Relaxed surfaces of ReCo8 (I4/mmm)

Miller indices refer to the conventional cell with roughly a = 7.5 Å, c = 3.6 Å. A slab's termination, or an adsorbate's site, needn't be the most stable one. Unless it was free, the lattice is the bulk crystal's, which may come from another functional.

A (301) slab with H2O added as an adsorbate (Co40H2ORe5, net moment 72.4 μB), relaxed in r2SCAN with the first 27 atoms held:
48
Lattice="3.7938 6.5219 0 -3.7938 6.5219 0 0 0 22.8084" pbc="T T F"
Co 0 1.519 6.043
Co -2.456 5.836 6.033
Co 2.456 5.836 6.033
Co -1.234 3.66 6.128
Co 1.234 3.66 6.128
Co 0 5.83 6.132
Co -1.246 7.997 6.126
Co 1.246 7.997 6.126
Re 0 10.254 6.161
Co -2.502 8.715 8.046
Co 2.502 8.715 8.046
Re 0 13.011 7.983
Co 0 4.378 8.069
Co -1.215 6.522 8.086
Co 1.215 6.522 8.086
Co 0 8.681 8.132
Co -2.467 4.324 8.159
Co 2.467 4.324 8.159
Co -2.518 7.192 10.148
Co 0 7.237 10.121
Co 2.518 7.192 10.148
Re 0 2.877 10.154
Co -1.276 5.083 10.161
Co 1.276 5.083 10.161
Co -1.236 9.399 10.154
Co 1.236 9.399 10.154
Co 0 11.56 10.187
Co 0 1.374 12.227
Co -1.291 3.555 12.246
Co 1.292 3.556 12.245
Co -2.577 5.753 12.211
Co 2.579 5.751 12.212
Co -1.312 7.951 12.176
Co 1.314 7.951 12.179
Co 0 10.1 12.193
Re 0 5.777 12.311
Co -1.216 2.105 14.17
Co 1.215 2.104 14.168
Co -1.258 10.824 14.169
Co 1.256 10.825 14.168
Co -0.001 12.974 14.177
Co 0 4.243 14.272
Co -1.347 6.432 14.252
Co 1.347 6.432 14.252
Re -0.001 8.565 14.271
O -0.009 8.698 16.545
H -0.813 9.208 16.725
H 0.729 9.298 16.726

A (301) slab with H2O added as an adsorbate (Co40H2ORe5, net moment 72 μB), relaxed in r2SCAN with the first 27 atoms held:
48
Lattice="3.7938 6.5219 0 -3.7938 6.5219 0 0 0 22.8084" pbc="T T F"
Co 0 1.519 6.043
Co -2.456 5.836 6.033
Co 2.456 5.836 6.033
Co -1.234 3.66 6.128
Co 1.234 3.66 6.128
Co 0 5.83 6.132
Co -1.246 7.997 6.126
Co 1.246 7.997 6.126
Re 0 10.254 6.161
Co -2.502 8.715 8.046
Co 2.502 8.715 8.046
Re 0 13.011 7.983
Co 0 4.378 8.069
Co -1.215 6.522 8.086
Co 1.215 6.522 8.086
Co 0 8.681 8.132
Co -2.467 4.324 8.159
Co 2.467 4.324 8.159
Co -2.518 7.192 10.148
Co 0 7.237 10.121
Co 2.518 7.192 10.148
Re 0 2.877 10.154
Co -1.276 5.083 10.161
Co 1.276 5.083 10.161
Co -1.236 9.399 10.154
Co 1.236 9.399 10.154
Co 0 11.56 10.187
Co -1.32 7.942 12.141
Co 1.319 7.946 12.14
Co 0.001 1.369 12.23
Co -2.578 5.754 12.211
Co 2.579 5.755 12.216
Co 0.002 10.115 12.168
Co -1.285 3.556 12.274
Co 1.292 3.555 12.276
Re 0 5.762 12.348
Re -0.003 8.54 14.153
Co -2.565 8.61 14.171
Co 2.554 8.605 14.164
Co -1.236 10.805 14.175
Co 1.228 10.804 14.166
Co 0.002 12.966 14.173
Co -1.355 6.459 14.257
Co 1.353 6.461 14.26
Co -0.004 4.239 14.399
O -0.089 4.314 16.564
H -0.934 3.89 16.768
H -0.214 5.249 16.776

A (301) slab with NH3 added as an adsorbate (Co40H3NRe5, net moment 72.5 μB), relaxed in r2SCAN with the first 27 atoms held:
49
Lattice="3.7938 6.5219 0 -3.7938 6.5219 0 0 0 22.8084" pbc="T T F"
Co 0 1.519 6.043
Co -2.456 5.836 6.033
Co 2.456 5.836 6.033
Co -1.234 3.66 6.128
Co 1.234 3.66 6.128
Co 0 5.83 6.132
Co -1.246 7.997 6.126
Co 1.246 7.997 6.126
Re 0 10.254 6.161
Co -2.502 8.715 8.046
Co 2.502 8.715 8.046
Re 0 13.011 7.983
Co 0 4.378 8.069
Co -1.215 6.522 8.086
Co 1.215 6.522 8.086
Co 0 8.681 8.132
Co -2.467 4.324 8.159
Co 2.467 4.324 8.159
Co -2.518 7.192 10.148
Co 0 7.237 10.121
Co 2.518 7.192 10.148
Re 0 2.877 10.154
Co -1.276 5.083 10.161
Co 1.276 5.083 10.161
Co -1.236 9.399 10.154
Co 1.236 9.399 10.154
Co 0 11.56 10.187
Co -0.001 1.375 12.225
Co -1.294 3.556 12.246
Co 1.293 3.556 12.245
Co -2.578 5.754 12.209
Co 2.577 5.754 12.208
Co -1.314 7.95 12.182
Co 1.313 7.95 12.181
Co 0 10.105 12.196
Re 0 5.772 12.299
Co -1.215 2.106 14.168
Co 1.212 2.106 14.168
Co -1.343 6.435 14.242
Co 1.341 6.436 14.242
Co -1.26 10.833 14.171
Co 1.258 10.832 14.172
Co -0.001 12.978 14.18
Co -0.001 4.254 14.272
Re -0.002 8.577 14.316
N -0.009 8.682 16.532
H -0.004 7.747 16.924
H -0.837 9.17 16.853
H 0.812 9.181 16.857
